Relaxed structures: Pm-3n Cr3Si(110) on Im-3m W(110)

1 cell of Cr3Si(110) on 4 of W(110), with [001] along [1-10]; the film is strained by +0.0% and +0.0% in the plane and +0.1% along its normal. The learned potential PET-MAD placed the film on the substrate, for up to three pairs of terminations. DFT then relaxed up to 6 Å on each side of the interface, with the rest of the substrate held and the rest of the film rigid, and the same atoms of each slab alone.

The interface (24 Cr, 8 Si and 24 W atoms), relaxed in r2SCAN+rVV10:
56
Lattice="-3.6475 2.5792 0 -3.6475 -5.1584 0 0 0 38.4" pbc="T T F"
W -5.47 -3.866 6.971
W -2.735 -3.866 6.971
W -3.647 -1.287 6.971
W -0.911 -1.287 6.971
W -3.646 -5.157 9.123
W -4.558 -2.578 9.123
W -1.822 -2.578 9.123
W -2.734 0.001 9.123
W -2.736 -3.869 11.351
W -3.647 -1.29 11.351
W -0.912 -1.29 11.351
W -1.824 1.29 11.351
W -4.557 -2.576 13.589
W -1.824 -2.579 13.585
W -2.736 0 13.585
W -0.002 -0.003 13.589
W -5.465 -3.859 15.824
W -2.742 -3.878 15.824
W -3.649 -1.292 15.817
W -0.91 -1.287 15.817
W -1.821 -2.575 18.019
W -2.739 -0.004 18.019
W -4.527 -2.534 18.108
W -0.032 -0.045 18.107
Cr -2.704 -3.823 19.887
Cr -1.856 1.245 19.887
Cr -2.281 -1.289 20.445
Cr -4.102 -0.001 20.445
Cr -4.538 -2.549 21.279
Cr -0.022 -0.03 21.279
Si -2.27 -3.209 22.128
Si -2.29 0.631 22.128
Cr -3.654 -1.298 22.898
Cr -0.906 -1.28 22.897
Cr -4.104 -3.868 23.693
Cr -5.928 -2.579 23.693
Cr -1.82 -2.574 24.481
Cr -2.739 -0.005 24.481
Si -4.104 -1.934 25.272
Si -0.456 -0.644 25.272
Cr -2.736 -3.868 26.063
Cr -1.824 1.29 26.063
Cr -2.28 -1.289 26.839
Cr -4.103 0 26.838
Cr -3.643 -5.151 27.636
Cr -4.564 -2.586 27.636
Si -2.277 -3.22 28.414
Si -2.282 0.644 28.415
Cr -0.943 -1.331 29.211
Cr -3.616 -1.245 29.213
Cr -4.104 -3.866 29.971
Cr -5.922 -2.579 29.971
Cr -5.494 -0.037 30.8
Cr -2.707 0.037 30.799
Si -4.087 -1.918 31.484
Si -4.111 1.918 31.48

The strained slab of Pm-3n Cr3Si(110) alone (24 Cr and 8 Si atoms), relaxed in r2SCAN+rVV10:
32
Lattice="-3.6475 2.5792 0 -3.6475 -5.1584 0 0 0 25.6" pbc="T T F"
Cr -2.705 -3.802 6.948
Cr -1.845 1.237 6.945
Cr -2.287 -1.288 7.762
Cr -4.098 -0.005 7.762
Cr -7.278 -2.556 8.293
Cr -4.578 -2.602 8.294
Si -2.289 -3.235 9.266
Si -2.27 0.657 9.264
Cr -3.661 -1.307 10.019
Cr -4.544 1.31 10.015
Cr -4.104 -3.867 10.809
Cr -5.926 -2.579 10.808
Cr -1.809 -2.558 11.597
Cr -2.75 -0.02 11.596
Si -4.103 -1.933 12.391
Si -0.456 -0.644 12.391
Cr -5.471 -3.868 13.182
Cr -2.736 -3.868 13.182
Cr -2.28 -1.288 13.957
Cr -4.102 0 13.957
Cr -3.643 -5.151 14.755
Cr -4.564 -2.586 14.755
Si -2.277 -3.22 15.533
Si -2.282 0.644 15.534
Cr -0.943 -1.331 16.329
Cr -3.616 -1.244 16.332
Cr -4.104 -3.865 17.09
Cr -5.922 -2.578 17.089
Cr -5.494 -0.037 17.919
Cr -2.707 0.038 17.918
Si -4.086 -1.917 18.602
Si -4.111 1.919 18.599

The interface (24 Cr, 8 Si and 24 W atoms), relaxed in r2SCAN+rVV10:
56
Lattice="-3.6475 2.5792 0 -3.6475 -5.1584 0 0 0 38.4" pbc="T T F"
W -5.47 -3.866 6.742
W -2.735 -3.866 6.742
W -3.647 -1.287 6.742
W -0.911 -1.287 6.742
W -3.646 -5.157 8.893
W -4.558 -2.578 8.893
W -1.822 -2.578 8.893
W -2.734 0.001 8.893
W -2.736 -3.869 11.121
W -3.647 -1.29 11.121
W -0.912 -1.29 11.121
W -1.824 1.29 11.121
W -1.825 -2.58 13.35
W -3.646 -5.156 13.351
W -4.558 -2.578 13.367
W -2.737 -0.003 13.367
W -2.722 -3.849 15.583
W -3.643 -1.283 15.605
W -0.926 -1.31 15.57
W -1.825 1.287 15.595
W -0.053 -0.075 17.636
W -4.5 -2.496 17.845
W -1.787 -2.528 17.865
W -2.743 -0.01 18
Si -2.897 -4.098 19.482
Cr -5.295 -3.62 19.841
Cr -0.723 -1.023 19.911
Cr -2.936 -2.089 20.632
Cr -4.637 -0.886 20.631
Cr -2.502 0.329 21.42
Cr -7.08 -2.276 21.563
Si -4.76 -2.864 22.2
Si -4.772 0.988 22.272
Cr -6.128 -0.93 23.054
Cr -3.391 -0.928 23.057
Cr -1.123 0.367 23.844
Cr -2.926 1.642 23.844
Cr -4.299 -2.211 24.607
Cr -5.215 0.361 24.63
Si -6.585 -1.575 25.429
Si -2.937 -0.286 25.429
Cr -5.217 -3.51 26.219
Cr -4.305 1.649 26.219
Cr -2.933 -2.223 27
Cr -4.764 -0.928 27.001
Cr -7.036 -2.214 27.811
Cr -2.468 0.376 27.757
Si -4.752 -2.853 28.538
Si -1.12 -1.585 28.546
Cr -3.429 -0.98 29.404
Cr -6.109 -0.907 29.514
Cr -1.159 0.376 30.073
Cr -2.903 1.608 30.074
Cr -4.287 -2.177 30.828
Cr -1.45 -2.052 30.908
Si -2.923 -0.269 31.7

The strained slab of Pm-3n Cr3Si(110) alone (24 Cr and 8 Si atoms), relaxed in r2SCAN+rVV10:
32
Lattice="-3.6475 2.5792 0 -3.6475 -5.1584 0 0 0 25.6" pbc="T T F"
Si -6.598 -1.597 6.531
Cr -5.111 -3.362 7.3
Cr -0.668 -0.943 7.341
Cr -2.91 -2.277 8.134
Cr -4.821 -0.926 8.134
Cr -2.466 0.377 8.67
Cr -7.083 -2.282 8.819
Si -4.772 -2.883 9.662
Si -4.757 1.006 9.66
Cr -3.386 -0.923 10.411
Cr -6.133 -0.939 10.451
Cr -1.121 0.357 11.219
Cr -2.934 1.64 11.219
Cr -4.287 -2.198 12
Cr -5.225 0.345 12.002
Si -6.585 -1.577 12.8
Si -2.937 -0.288 12.8
Cr -5.217 -3.512 13.591
Cr -4.305 1.647 13.591
Cr -2.933 -2.225 14.372
Cr -4.764 -0.93 14.373
Cr -2.467 0.374 15.129
Cr -7.035 -2.216 15.182
Si -4.752 -2.855 15.909
Si -4.768 0.992 15.918
Cr -3.429 -0.982 16.775
Cr -6.109 -0.909 16.886
Cr -1.158 0.374 17.445
Cr -2.903 1.606 17.446
Cr -4.287 -2.179 18.2
Cr -5.098 0.525 18.28
Si -2.923 -0.271 19.072
